Relaxed structures: Cr(110) on Al-ended V2AlC(0001) (211 MAX structure)

The metal film is strained to fit the substrate, and the learned potential PET-MAD placed it. DFT then relaxed the substrate's upper half and the film's two nearest planes, with the rest of the film rigid.

The strained film alone (48 Cr atoms), relaxed in r2SCAN+rVV10:
48
Lattice="4.32 2.4941 0 -7.1999 12.4706 0 0 0 30.213" pbc="T T F"
Cr 0.176 1.793 18.621
Cr 2.336 3.04 18.621
Cr -0.304 4.287 18.621
Cr -2.944 5.535 18.621
Cr 1.856 5.535 18.621
Cr -0.784 6.782 18.621
Cr -3.424 8.029 18.621
Cr -1.264 9.276 18.621
Cr -3.904 10.523 18.621
Cr -6.544 11.77 18.621
Cr -1.744 11.77 18.621
Cr -4.384 13.017 18.621
Cr 1.496 1.17 20.719
Cr -1.144 2.417 20.719
Cr 3.656 2.417 20.719
Cr 1.016 3.664 20.719
Cr -1.624 4.911 20.719
Cr 0.536 6.158 20.719
Cr -2.104 7.405 20.719
Cr -4.744 8.652 20.719
Cr 0.056 8.652 20.719
Cr -2.584 9.899 20.719
Cr -5.224 11.146 20.719
Cr -3.064 12.393 20.719
Cr 0.176 1.793 22.818
Cr 2.336 3.04 22.818
Cr -0.304 4.287 22.818
Cr -2.944 5.534 22.818
Cr 1.856 5.534 22.818
Cr -0.784 6.782 22.818
Cr -3.424 8.029 22.818
Cr -1.264 9.276 22.818
Cr -3.904 10.523 22.818
Cr -6.544 11.77 22.818
Cr -1.744 11.77 22.818
Cr -4.384 13.017 22.818
Cr 1.496 1.17 24.9
Cr -1.144 2.417 24.9
Cr 3.656 2.417 24.9
Cr 1.016 3.664 24.9
Cr -1.624 4.911 24.9
Cr 0.536 6.158 24.9
Cr -2.104 7.405 24.9
Cr -4.744 8.652 24.9
Cr 0.056 8.652 24.9
Cr -2.584 9.899 24.9
Cr -5.224 11.146 24.9
Cr -3.064 12.393 24.9

The substrate's slab alone (20 Al, 20 C and 40 V atoms), relaxed in r2SCAN+rVV10:
80
Lattice="4.32 2.4941 0 -7.1999 12.4706 0 0 0 30.213" pbc="T T F"
V -0.002 1.665 5.5
V 2.878 1.665 5.5
V -1.442 4.159 5.5
V 1.438 4.159 5.5
V -2.882 6.653 5.5
V -0.002 6.653 5.5
V -4.322 9.148 5.5
V -1.442 9.148 5.5
V -5.762 11.642 5.5
V -2.882 11.642 5.5
C 1.438 2.496 6.545
C 4.318 2.496 6.545
C -0.002 4.99 6.545
C 2.878 4.99 6.545
C -1.442 7.484 6.545
C 1.438 7.484 6.545
C -2.882 9.979 6.545
C -0.002 9.979 6.545
C -4.322 12.473 6.545
C -1.442 12.473 6.545
V 1.438 0.833 7.695
V -0.002 3.327 7.695
V 2.878 3.327 7.695
V -1.442 5.821 7.695
V 1.438 5.821 7.695
V -2.882 8.315 7.695
V -0.002 8.315 7.695
V -4.322 10.809 7.695
V -1.442 10.809 7.695
V -2.882 13.304 7.695
Al 0 1.663 9.853
Al 2.88 1.663 9.853
Al -1.44 4.157 9.853
Al 1.44 4.157 9.853
Al -2.88 6.651 9.853
Al 0 6.651 9.853
Al -4.32 9.145 9.853
Al -1.44 9.145 9.853
Al -5.76 11.639 9.853
Al -2.88 11.639 9.853
V 1.44 0.831 11.996
V 0 3.326 11.996
V 2.88 3.325 11.996
V -1.44 5.82 11.996
V 1.44 5.821 11.996
V -2.88 8.314 11.996
V 0 8.314 11.996
V -4.32 10.809 11.996
V -1.44 10.808 11.996
V -2.88 13.303 11.996
C -0.001 0 13.122
C -1.44 2.494 13.122
C 1.441 2.495 13.122
C -2.88 4.989 13.121
C 0 4.989 13.121
C -4.319 7.483 13.122
C -1.441 7.482 13.122
C -5.76 9.977 13.121
C -2.88 9.976 13.122
C -4.32 12.471 13.121
V 0.002 1.663 14.249
V -1.44 4.157 14.249
V 1.44 4.158 14.249
V 0 6.652 14.249
V -4.32 9.146 14.249
V -1.438 9.145 14.249
V -5.76 11.64 14.249
V -2.88 11.639 14.249
V 2.88 1.662 14.251
V -2.88 6.651 14.251
Al 1.437 0.832 16.399
Al -0.011 3.32 16.39
Al 2.884 3.333 16.389
Al -1.44 5.814 16.387
Al 1.436 5.822 16.392
Al -2.876 8.322 16.389
Al -0.003 8.315 16.399
Al -4.324 10.81 16.392
Al -1.451 10.803 16.39
Al -2.88 13.297 16.387
